Relaxed structures from a DFT study of Zn on Rh's site at the 1/2⟨110⟩ edge dislocation in Rh (Fm-3m)

They can include metastable forms and reference structures, such as a clean host or a free molecule. Learned potentials proposed many of the starting structures, and made any amorphous part.

The defect in the dipole's cell (Rh743Zn), relaxed in PBEsol with the first 504 atoms held:
744
Lattice="41.6992 0 0 0.0692 26.1953 2.3156 0 0 9.2623" pbc="T T T"
Rh 36.153 1.019 0.745
Rh 14 1.176 0.719
Rh 38.925 1.153 0.724
Rh 0.006 1.285 0.7
Rh 11.214 1.309 0.691
Rh 2.791 1.379 0.671
Rh 5.601 1.407 0.656
Rh 8.422 1.389 0.664
Rh 22.491 7.32 0.716
Rh 25.157 7.276 0.715
Rh 27.825 7.275 0.715
Rh 30.493 7.317 0.715
Rh 19.832 7.403 0.717
Rh 33.156 7.396 0.716
Rh 17.188 7.516 0.725
Rh 35.806 7.503 0.72
Rh 38.43 7.634 0.739
Rh 27.861 0.737 0.801
Rh 30.628 0.792 0.788
Rh 33.389 0.894 0.767
Rh 14.578 7.658 0.751
Rh 12.017 7.824 0.811
Rh 41.007 7.792 0.788
Rh 1.848 7.905 0.868
Rh 4.384 7.889 0.949
Rh 9.481 7.899 0.9
Rh 6.939 7.875 0.963
Rh 7.033 3.547 1.344
Rh 12.718 3.399 1.441
Rh 1.308 3.503 1.411
Rh 9.903 3.521 1.391
Rh 4.162 3.551 1.354
Rh 23.738 2.932 1.529
Rh 26.478 2.904 1.532
Rh 29.216 2.93 1.529
Rh 20.998 3.008 1.517
Rh 31.953 3.004 1.519
Rh 18.252 3.119 1.499
Rh 34.696 3.109 1.502
Rh 37.447 3.234 1.481
Rh 15.493 3.253 1.474
Rh 40.213 3.371 1.452
Rh 29.138 9.481 1.477
Rh 31.776 9.541 1.483
Rh 34.407 9.638 1.492
Rh 37.022 9.764 1.509
Rh 13.395 9.936 1.548
Rh 39.62 9.91 1.537
Rh 34.248 16.243 1.51
Rh 36.844 16.389 1.54
Rh 0.509 10.043 1.577
Rh 3.093 10.103 1.615
Rh 5.663 10.103 1.632
Rh 8.229 10.099 1.623
Rh 10.809 10.058 1.59
Rh 39.457 16.518 1.558
Rh 0.388 16.619 1.567
Rh 3.026 16.684 1.574
Rh 5.665 16.708 1.577
Rh 8.304 16.691 1.575
Rh 5.607 5.671 1.94
Rh 2.731 5.662 2.002
Rh 8.459 5.662 1.965
Rh 11.401 5.601 2.108
Rh 16.992 5.339 2.244
Rh 35.967 5.327 2.25
Rh 14.24 5.472 2.208
Rh 38.702 5.452 2.223
Rh 41.498 5.583 2.156
Rh 30.432 11.698 2.241
Rh 7.062 25.436 2.25
Rh 22.426 5.138 2.272
Rh 25.132 5.09 2.277
Rh 27.836 5.09 2.277
Rh 30.541 5.136 2.273
Rh 19.714 5.225 2.262
Rh 33.25 5.219 2.264
Rh 33.052 11.78 2.257
Rh 35.662 11.901 2.276
Rh 38.263 12.043 2.299
Rh 12.157 12.201 2.336
Rh 40.862 12.181 2.328
Rh 32.866 18.359 2.256
Rh 35.438 18.519 2.309
Rh 38.056 18.652 2.33
Rh 1.667 18.846 2.336
Rh 40.704 18.763 2.335
Rh 4.334 18.893 2.336
Rh 7.002 18.897 2.336
Rh 9.669 18.858 2.336
Rh 34.92 25 2.33
Rh 37.693 25.135 2.309
Rh 12.598 25.284 2.283
Rh 40.458 25.262 2.287
Rh 1.52 25.368 2.266
Rh 4.286 25.429 2.251
Rh 9.834 25.385 2.261
Rh 1.765 12.274 2.36
Rh 4.365 12.309 2.383
Rh 6.959 12.308 2.386
Rh 9.555 12.281 2.368
Rh 32.139 24.871 2.355
Rh 15.391 1.105 3.046
Rh 37.538 1.086 3.05
Rh 12.607 1.247 3.021
Rh 40.314 1.221 3.028
Rh 1.398 1.339 3
Rh 4.191 1.401 2.976
Rh 7.014 1.404 2.972
Rh 9.82 1.358 2.991
Rh 23.824 7.293 3.031
Rh 26.491 7.27 3.03
Rh 29.16 7.291 3.031
Rh 21.16 7.357 3.032
Rh 31.826 7.352 3.031
Rh 34.484 7.447 3.033
Rh 18.507 7.456 3.035
Rh 15.878 7.583 3.05
Rh 37.122 7.566 3.042
Rh 31.704 13.924 3.019
Rh 34.305 14.039 3.05
Rh 29.246 0.758 3.112
Rh 32.009 0.839 3.093
Rh 34.77 0.955 3.071
Rh 13.291 7.742 3.093
Rh 39.725 7.71 3.074
Rh 0.58 7.864 3.14
Rh 36.904 14.182 3.078
Rh 39.507 14.319 3.099
Rh 0.423 14.427 3.116
Rh 10.9 14.44 3.12
Rh 3.044 14.491 3.131
Rh 5.663 14.512 3.139
Rh 8.281 14.496 3.134
Rh 36.52 20.767 3.131
Rh 39.245 20.887 3.111
Rh 0.26 20.987 3.099
Rh 2.967 21.057 3.092
Rh 5.671 21.086 3.089
Rh 8.376 21.067 3.091
Rh 3.115 7.908 3.229
Rh 10.748 7.88 3.169
Rh 33.753 20.635 3.176
Rh 5.66 7.875 3.282
Rh 8.213 7.888 3.255
Rh 2.727 3.541 3.696
Rh 5.598 3.55 3.658
Rh 8.47 3.543 3.677
Rh 11.318 3.47 3.736
Rh 25.108 2.911 3.847
Rh 27.847 2.91 3.847
Rh 22.369 2.965 3.84
Rh 30.584 2.962 3.841
Rh 19.627 3.06 3.824
Rh 33.324 3.054 3.827
Rh 16.875 3.184 3.803
Rh 36.07 3.17 3.808
Rh 14.108 3.325 3.774
Rh 38.828 3.302 3.783
Rh 41.604 3.441 3.75
Rh 27.818 9.467 3.79
Rh 30.457 9.506 3.795
Rh 33.093 9.586 3.803
Rh 35.717 9.698 3.815
Rh 38.323 9.835 3.837
Rh 14.689 9.859 3.846
Rh 32.954 16.171 3.806
Rh 35.545 16.317 3.842
Rh 1.567 23.199 3.843
Rh 9.782 23.215 3.841
Rh 4.304 23.256 3.836
Rh 7.043 23.263 3.835
Rh 12.102 10.006 3.884
Rh 40.914 9.983 3.872
Rh 1.802 10.084 3.913
Rh 4.38 10.106 3.942
Rh 6.945 10.101 3.946
Rh 9.517 10.087 3.924
Rh 38.149 16.457 3.866
Rh 40.77 16.573 3.879
Rh 1.706 16.656 3.886
Rh 4.346 16.701 3.892
Rh 6.985 16.704 3.892
Rh 9.623 16.667 3.887
Rh 32.239 22.713 3.938
Rh 35.018 22.852 3.903
Rh 37.778 22.985 3.877
Rh 40.526 23.104 3.858
Rh 9.921 5.642 4.338
Rh 4.181 5.672 4.271
Rh 7.027 5.668 4.258
Rh 1.252 5.631 4.398
Rh 15.623 5.404 4.545
Rh 12.839 5.542 4.488
Rh 40.089 5.519 4.515
Rh 23.779 5.109 4.591
Rh 26.484 5.084 4.593
Rh 29.188 5.107 4.591
Rh 21.071 5.178 4.583
Rh 31.895 5.173 4.585
Rh 18.355 5.279 4.57
Rh 34.607 5.27 4.573
Rh 37.33 5.388 4.554
Rh 31.743 11.733 4.564
Rh 34.359 11.836 4.581
Rh 36.964 11.971 4.602
Rh 39.562 12.115 4.629
Rh 34.145 18.441 4.602
Rh 36.742 18.589 4.638
Rh 39.378 18.711 4.65
Rh 36.308 25.068 4.635
Rh 39.076 25.2 4.614
Rh 0.14 25.319 4.592
Rh 11.216 25.34 4.587
Rh 2.901 25.405 4.573
Rh 5.673 25.44 4.565
Rh 8.449 25.417 4.569
Rh 0.464 12.235 4.659
Rh 10.856 12.248 4.668
Rh 3.066 12.298 4.689
Rh 5.662 12.311 4.703
Rh 8.256 12.3 4.695
Rh 0.334 18.808 4.651
Rh 3 18.874 4.652
Rh 5.669 18.9 4.652
Rh 8.336 18.883 4.652
Rh 30.748 24.82 4.686
Rh 33.53 24.933 4.658
Rh 0.006 1.285 5.331
Rh 11.214 1.309 5.322
Rh 2.791 1.379 5.302
Rh 5.601 1.407 5.287
Rh 8.422 1.389 5.295
Rh 22.491 7.32 5.347
Rh 25.157 7.276 5.346
Rh 27.825 7.275 5.346
Rh 30.493 7.317 5.347
Rh 19.832 7.403 5.348
Rh 33.156 7.396 5.347
Rh 27.861 0.737 5.432
Rh 30.628 0.792 5.419
Rh 33.389 0.894 5.398
Rh 36.153 1.019 5.376
Rh 14 1.176 5.35
Rh 38.925 1.153 5.355
Rh 17.188 7.516 5.356
Rh 35.806 7.503 5.351
Rh 38.43 7.634 5.37
Rh 14.578 7.658 5.382
Rh 12.017 7.824 5.443
Rh 41.007 7.792 5.419
Rh 33.005 13.975 5.351
Rh 35.604 14.11 5.38
Rh 38.204 14.253 5.405
Rh 40.813 14.378 5.423
Rh 1.733 14.465 5.44
Rh 9.59 14.474 5.443
Rh 37.885 20.829 5.435
Rh 40.603 20.94 5.42
Rh 1.614 21.026 5.41
Rh 9.729 21.04 5.409
Rh 4.32 21.077 5.406
Rh 7.023 21.083 5.405
Rh 1.848 7.905 5.5
Rh 9.481 7.899 5.531
Rh 4.354 14.506 5.452
Rh 6.972 14.509 5.454
Rh 32.336 20.574 5.542
Rh 35.145 20.702 5.464
Rh 4.384 7.889 5.58
Rh 6.939 7.875 5.594
Rh 1.308 3.503 6.042
Rh 7.033 3.547 5.975
Rh 9.903 3.521 6.022
Rh 4.162 3.551 5.985
Rh 20.998 3.008 6.148
Rh 18.252 3.119 6.13
Rh 34.696 3.109 6.133
Rh 37.447 3.234 6.112
Rh 15.493 3.252 6.105
Rh 12.718 3.399 6.072
Rh 40.213 3.371 6.083
Rh 29.138 9.481 6.108
Rh 31.776 9.541 6.114
Rh 34.407 9.638 6.123
Rh 37.022 9.764 6.14
Rh 34.248 16.243 6.141
Rh 5.673 23.266 6.15
Rh 23.738 2.932 6.16
Rh 26.478 2.904 6.163
Rh 29.216 2.93 6.161
Rh 31.953 3.004 6.15
Rh 13.395 9.936 6.179
Rh 39.62 9.91 6.169
Rh 0.509 10.043 6.208
Rh 3.093 10.103 6.246
Rh 10.809 10.058 6.221
Rh 36.844 16.389 6.171
Rh 39.457 16.518 6.189
Rh 0.388 16.619 6.198
Rh 3.026 16.684 6.205
Rh 5.665 16.708 6.208
Rh 8.304 16.691 6.206
Rh 33.633 22.782 6.235
Rh 36.4 22.92 6.205
Rh 39.153 23.047 6.183
Rh 0.198 23.155 6.166
Rh 2.935 23.233 6.154
Rh 8.413 23.245 6.153
Rh 11.152 23.174 6.163
Rh 5.663 10.103 6.263
Rh 8.229 10.099 6.254
Rh 2.731 5.662 6.633
Rh 5.607 5.671 6.571
Rh 8.459 5.662 6.597
Rh 11.401 5.601 6.739
Rh 14.24 5.472 6.839
Rh 41.498 5.583 6.787
Rh 22.426 5.138 6.903
Rh 25.132 5.09 6.908
Rh 27.836 5.09 6.908
Rh 30.541 5.136 6.904
Rh 19.714 5.225 6.893
Rh 33.25 5.219 6.895
Rh 16.992 5.339 6.875
Rh 35.967 5.327 6.881
Rh 38.702 5.452 6.854
Rh 30.432 11.698 6.872
Rh 33.052 11.78 6.888
Rh 35.662 11.901 6.907
Rh 38.263 12.043 6.93
Rh 32.866 18.359 6.887
Rh 35.438 18.519 6.94
Rh 37.693 25.135 6.94
Rh 12.598 25.284 6.914
Rh 40.458 25.262 6.919
Rh 1.52 25.368 6.897
Rh 4.286 25.429 6.883
Rh 7.062 25.436 6.881
Rh 9.834 25.385 6.892
Rh 12.157 12.201 6.967
Rh 40.862 12.181 6.959
Rh 1.765 12.274 6.991
Rh 4.365 12.309 7.014
Rh 6.959 12.308 7.017
Rh 9.555 12.281 6.999
Rh 38.056 18.652 6.961
Rh 1.667 18.846 6.967
Rh 40.704 18.763 6.967
Rh 4.334 18.893 6.967
Rh 7.002 18.897 6.967
Rh 9.669 18.858 6.967
Rh 32.139 24.871 6.986
Rh 34.92 25 6.961
Rh 1.398 1.339 7.631
Rh 4.191 1.401 7.607
Rh 7.014 1.404 7.603
Rh 9.82 1.358 7.622
Rh 31.704 13.924 7.65
Rh 29.246 0.758 7.742
Rh 32.009 0.839 7.724
Rh 34.77 0.955 7.702
Rh 15.391 1.105 7.677
Rh 37.538 1.086 7.681
Rh 12.607 1.247 7.652
Rh 40.314 1.221 7.659
Rh 23.824 7.293 7.662
Rh 26.491 7.27 7.661
Rh 29.16 7.291 7.662
Rh 21.16 7.357 7.663
Rh 31.826 7.352 7.662
Rh 34.484 7.447 7.663
Rh 18.507 7.456 7.666
Rh 15.878 7.583 7.681
Rh 37.122 7.566 7.673
Rh 13.291 7.742 7.723
Rh 39.725 7.71 7.705
Rh 34.305 14.039 7.682
Rh 36.904 14.182 7.709
Rh 39.507 14.319 7.73
Rh 0.423 14.427 7.747
Rh 39.245 20.887 7.742
Rh 0.26 20.987 7.73
Rh 2.967 21.057 7.723
Rh 5.671 21.086 7.721
Rh 8.376 21.067 7.722
Rh 0.58 7.864 7.771
Rh 10.748 7.88 7.8
Rh 10.9 14.44 7.751
Rh 3.044 14.491 7.762
Rh 5.663 14.512 7.77
Rh 8.281 14.496 7.765
Rh 33.753 20.635 7.808
Rh 36.52 20.767 7.763
Rh 3.115 7.909 7.86
Rh 5.66 7.875 7.913
Rh 8.213 7.888 7.885
Rh 2.727 3.541 8.327
Rh 5.598 3.55 8.288
Rh 8.47 3.543 8.308
Rh 16.874 3.183 8.434
Rh 36.07 3.17 8.439
Rh 14.108 3.325 8.405
Rh 38.828 3.302 8.414
Rh 41.604 3.441 8.381
Rh 11.318 3.469 8.366
Rh 27.818 9.467 8.421
Rh 30.457 9.506 8.426
Rh 33.093 9.586 8.434
Rh 35.717 9.698 8.446
Rh 32.954 16.171 8.437
Rh 25.108 2.911 8.478
Rh 27.847 2.91 8.478
Rh 22.369 2.965 8.471
Rh 30.584 2.962 8.472
Rh 19.627 3.06 8.455
Rh 33.324 3.054 8.457
Rh 38.323 9.835 8.468
Rh 14.689 9.859 8.477
Rh 12.102 10.006 8.515
Rh 40.914 9.983 8.503
Rh 1.802 10.084 8.544
Rh 35.545 16.317 8.473
Rh 38.149 16.457 8.497
Rh 40.77 16.573 8.51
Rh 1.706 16.656 8.517
Rh 4.346 16.701 8.523
Rh 6.985 16.704 8.523
Rh 9.623 16.667 8.518
Rh 35.018 22.852 8.534
Rh 37.778 22.985 8.508
Rh 40.526 23.104 8.489
Rh 1.567 23.199 8.474
Rh 9.782 23.215 8.472
Rh 4.304 23.256 8.467
Rh 7.043 23.263 8.466
Rh 4.38 10.106 8.573
Rh 6.945 10.101 8.577
Rh 9.517 10.087 8.555
Rh 32.239 22.713 8.569
Rh 4.181 5.672 8.902
Rh 7.027 5.668 8.889
Rh 1.251 5.631 9.029
Rh 9.921 5.642 8.969
Rh 12.839 5.542 9.119
Rh 40.089 5.519 9.145
Rh 23.779 5.109 9.221
Rh 26.484 5.084 9.224
Rh 29.188 5.107 9.222
Rh 21.071 5.178 9.214
Rh 31.895 5.173 9.216
Rh 18.355 5.279 9.201
Rh 34.607 5.27 9.204
Rh 15.623 5.404 9.176
Rh 37.33 5.388 9.185
Rh 31.743 11.733 9.195
Rh 34.359 11.836 9.212
Rh 36.964 11.971 9.233
Rh 34.145 18.441 9.233
Rh 39.076 25.2 9.245
Rh 0.14 25.319 9.223
Rh 11.216 25.34 9.218
Rh 2.901 25.405 9.204
Rh 5.673 25.44 9.196
Rh 8.449 25.417 9.2
Rh 39.562 12.115 9.259
Rh 0.464 12.235 9.29
Rh 10.856 12.248 9.299
Rh 3.066 12.298 9.32
Rh 5.662 12.311 9.334
Rh 8.256 12.3 9.326
Rh 36.742 18.589 9.269
Rh 39.378 18.711 9.28
Rh 0.334 18.808 9.282
Rh 3 18.874 9.282
Rh 5.669 18.9 9.283
Rh 8.336 18.883 9.282
Rh 30.748 24.82 9.317
Rh 33.53 24.933 9.288
Rh 36.308 25.068 9.266
Rh 33.005 13.975 9.982
Rh 35.604 14.11 10.011
Rh 38.204 14.253 10.035
Rh 1.614 21.026 10.041
Rh 9.729 21.04 10.04
Rh 4.32 21.078 10.036
Rh 7.023 21.083 10.036
Rh 40.813 14.378 10.054
Rh 1.733 14.465 10.071
Rh 4.354 14.506 10.083
Rh 6.972 14.509 10.085
Rh 9.59 14.474 10.074
Rh 35.145 20.702 10.095
Rh 37.885 20.829 10.066
Rh 40.603 20.94 10.051
Rh 32.336 20.574 10.173
Rh 36.4 22.92 10.836
Rh 39.153 23.047 10.813
Rh 0.198 23.155 10.796
Rh 2.935 23.233 10.785
Rh 8.413 23.245 10.784
Rh 11.152 23.174 10.794
Rh 5.673 23.266 10.781
Rh 33.633 22.782 10.866
Rh 16.782 1.032 0.742
Rh 25.085 0.739 0.801
Rh 22.315 0.795 0.79
Rh 19.55 0.899 0.767
Rh 29.073 16.067 1.43
Rh 21.224 9.547 1.483
Rh 23.86 9.484 1.476
Rh 26.499 9.464 1.473
Rh 18.596 9.647 1.495
Rh 15.986 9.781 1.515
Rh 21.352 16.118 1.467
Rh 31.658 16.116 1.468
Rh 18.775 16.249 1.506
Rh 16.18 16.405 1.539
Rh 13.568 16.535 1.559
Rh 10.941 16.634 1.567
Rh 22.665 18.289 2.133
Rh 25.215 18.306 2.075
Rh 27.783 18.285 2.092
Rh 22.576 11.703 2.238
Rh 25.194 11.666 2.227
Rh 27.811 11.663 2.228
Rh 30.324 18.262 2.168
Rh 19.957 11.784 2.257
Rh 17.35 11.913 2.277
Rh 14.753 12.064 2.305
Rh 20.133 18.341 2.278
Rh 17.588 18.53 2.315
Rh 14.974 18.669 2.334
Rh 12.33 18.78 2.335
Rh 18.156 25.003 2.328
Rh 15.371 25.153 2.306
Rh 23.727 24.79 2.387
Rh 26.545 24.767 2.397
Rh 29.355 24.785 2.383
Rh 20.937 24.873 2.359
Rh 21.31 13.927 3.018
Rh 23.91 13.879 2.985
Rh 26.504 13.863 2.976
Rh 29.101 13.87 2.989
Rh 18.711 14.045 3.05
Rh 26.475 0.732 3.118
Rh 20.934 0.841 3.094
Rh 23.699 0.76 3.112
Rh 18.167 0.964 3.07
Rh 16.115 14.198 3.079
Rh 13.513 14.338 3.101
Rh 16.531 20.782 3.137
Rh 13.8 20.906 3.112
Rh 11.085 21.004 3.098
Rh 19.312 20.639 3.191
Rh 22.216 20.538 3.332
Rh 30.874 20.53 3.302
Rh 25.125 20.51 3.415
Rh 27.96 20.499 3.412
Rh 25.221 16.074 3.729
Rh 27.788 16.067 3.733
Rh 22.541 9.511 3.795
Rh 25.179 9.469 3.789
Rh 19.909 9.592 3.804
Rh 17.289 9.711 3.819
Rh 22.649 16.092 3.757
Rh 30.367 16.08 3.763
Rh 20.064 16.169 3.808
Rh 17.477 16.327 3.842
Rh 14.877 16.473 3.867
Rh 12.256 16.589 3.879
Rh 20.83 22.714 3.944
Rh 18.041 22.861 3.909
Rh 15.277 23.003 3.878
Rh 12.525 23.124 3.856
Rh 23.674 22.634 3.999
Rh 26.545 22.625 4.025
Rh 29.411 22.626 3.993
Rh 23.956 18.289 4.411
Rh 26.51 18.3 4.385
Rh 29.058 18.265 4.439
Rh 23.886 11.679 4.546
Rh 26.503 11.66 4.542
Rh 29.121 11.676 4.549
Rh 21.418 18.297 4.513
Rh 31.594 18.293 4.531
Rh 21.266 11.744 4.56
Rh 18.652 11.844 4.582
Rh 16.051 11.987 4.606
Rh 13.456 12.138 4.636
Rh 18.875 18.444 4.605
Rh 16.285 18.603 4.642
Rh 13.655 18.728 4.65
Rh 16.759 25.082 4.634
Rh 13.983 25.221 4.61
Rh 11.001 18.823 4.651
Rh 22.329 24.818 4.693
Rh 25.132 24.771 4.71
Rh 27.954 24.769 4.708
Rh 19.542 24.937 4.66
Rh 22.611 13.896 5.316
Rh 25.209 13.868 5.292
Rh 27.802 13.863 5.296
Rh 30.402 13.89 5.318
Rh 25.086 0.74 5.433
Rh 22.315 0.795 5.42
Rh 19.552 0.899 5.398
Rh 16.781 1.032 5.374
Rh 20.008 13.979 5.352
Rh 17.412 14.123 5.379
Rh 14.816 14.272 5.407
Rh 12.208 14.395 5.426
Rh 15.163 20.847 5.439
Rh 12.441 20.959 5.421
Rh 17.912 20.714 5.477
Rh 20.749 20.579 5.564
Rh 23.689 20.513 5.702
Rh 26.535 20.502 5.738
Rh 29.4 20.505 5.691
Rh 26.505 16.073 6.045
Rh 21.224 9.547 6.114
Rh 23.861 9.485 6.107
Rh 26.498 9.465 6.105
Rh 18.596 9.647 6.126
Rh 15.988 9.784 6.147
Rh 21.359 16.122 6.098
Rh 23.94 16.072 6.058
Rh 29.075 16.067 6.061
Rh 31.66 16.116 6.099
Rh 18.775 16.25 6.146
Rh 16.183 16.405 6.175
Rh 13.57 16.536 6.19
Rh 10.941 16.634 6.199
Rh 19.436 22.783 6.242
Rh 16.659 22.933 6.207
Rh 13.899 23.067 6.182
Rh 25.11 22.629 6.335
Rh 27.977 22.621 6.332
Rh 22.247 22.657 6.289
Rh 30.834 22.656 6.278
Rh 22.697 18.268 6.746
Rh 25.227 18.301 6.703
Rh 27.787 18.288 6.719
Rh 30.326 18.262 6.801
Rh 22.575 11.702 6.869
Rh 25.191 11.672 6.86
Rh 27.81 11.665 6.86
Rh 19.959 11.781 6.887
Rh 17.352 11.92 6.911
Rh 14.754 12.064 6.936
Rh 20.175 18.358 6.882
Rh 17.606 18.53 6.943
Rh 15.37 25.153 6.938
Rh 14.979 18.669 6.96
Rh 12.333 18.78 6.967
Rh 23.726 24.79 7.018
Rh 26.543 24.766 7.027
Rh 29.355 24.785 7.014
Rh 20.934 24.873 6.991
Rh 18.151 25.008 6.962
Rh 21.309 13.932 7.648
Rh 23.911 13.876 7.619
Rh 26.504 13.865 7.608
Rh 29.1 13.871 7.62
Rh 26.475 0.733 7.75
Rh 20.933 0.842 7.725
Rh 23.699 0.76 7.744
Rh 18.168 0.963 7.701
Rh 18.708 14.036 7.678
Rh 16.114 14.199 7.711
Rh 13.513 14.338 7.732
Rh 13.802 20.906 7.743
Rh 11.085 21.004 7.73
Rh 19.323 20.632 7.826
Rh 16.535 20.78 7.77
Rh 30.875 20.531 7.934
Rh 22.245 20.534 7.96
Rh 25.111 20.507 8.048
Rh 27.957 20.5 8.043
Rh 22.541 9.511 8.426
Rh 25.179 9.47 8.42
Rh 19.909 9.592 8.435
Rh 17.289 9.711 8.45
Rh 22.642 16.094 8.386
Rh 25.216 16.084 8.363
Rh 27.787 16.067 8.364
Rh 30.365 16.082 8.394
Rh 20.066 16.156 8.436
Rh 17.484 16.333 8.473
Rh 14.878 16.473 8.497
Rh 12.257 16.59 8.511
Rh 18.048 22.858 8.539
Rh 15.279 23.002 8.509
Rh 12.525 23.124 8.487
Rh 23.682 22.642 8.637
Rh 29.411 22.625 8.623
Rh 20.841 22.703 8.578
Rh 26.541 22.624 8.655
Rh 23.927 18.303 9.046
Rh 26.499 18.301 9.019
Zn 21.417 18.325 9.14
Rh 29.047 18.266 9.069
Rh 21.265 11.743 9.194
Rh 23.884 11.679 9.179
Rh 26.502 11.661 9.173
Rh 29.121 11.676 9.18
Rh 18.652 11.842 9.215
Rh 16.05 11.986 9.238
Rh 31.592 18.294 9.162
Rh 18.904 18.445 9.243
Rh 13.984 25.221 9.241
Rh 13.455 12.138 9.267
Rh 16.297 18.604 9.271
Rh 13.668 18.728 9.281
Rh 11.004 18.824 9.282
Rh 22.328 24.823 9.321
Rh 25.134 24.775 9.342
Rh 27.954 24.768 9.338
Rh 19.545 24.936 9.289
Rh 16.759 25.081 9.265
Rh 22.609 13.898 9.946
Rh 25.206 13.87 9.924
Rh 27.8 13.864 9.927
Rh 30.401 13.89 9.949
Rh 20.009 13.98 9.98
Rh 17.414 14.122 10.01
Rh 14.816 14.272 10.038
Rh 12.208 14.395 10.057
Rh 17.919 20.71 10.106
Rh 15.166 20.847 10.07
Rh 12.442 20.957 10.05
Rh 20.739 20.569 10.202
Rh 23.685 20.519 10.342
Rh 29.401 20.505 10.321
Rh 26.539 20.501 10.368
Rh 23.926 16.087 10.683
Rh 26.5 16.076 10.674
Rh 16.657 22.932 10.838
Rh 13.9 23.066 10.813
Rh 22.246 22.659 10.917
Rh 30.834 22.656 10.909
Rh 19.437 22.783 10.872
Rh 25.114 22.628 10.969
Rh 27.977 22.621 10.961
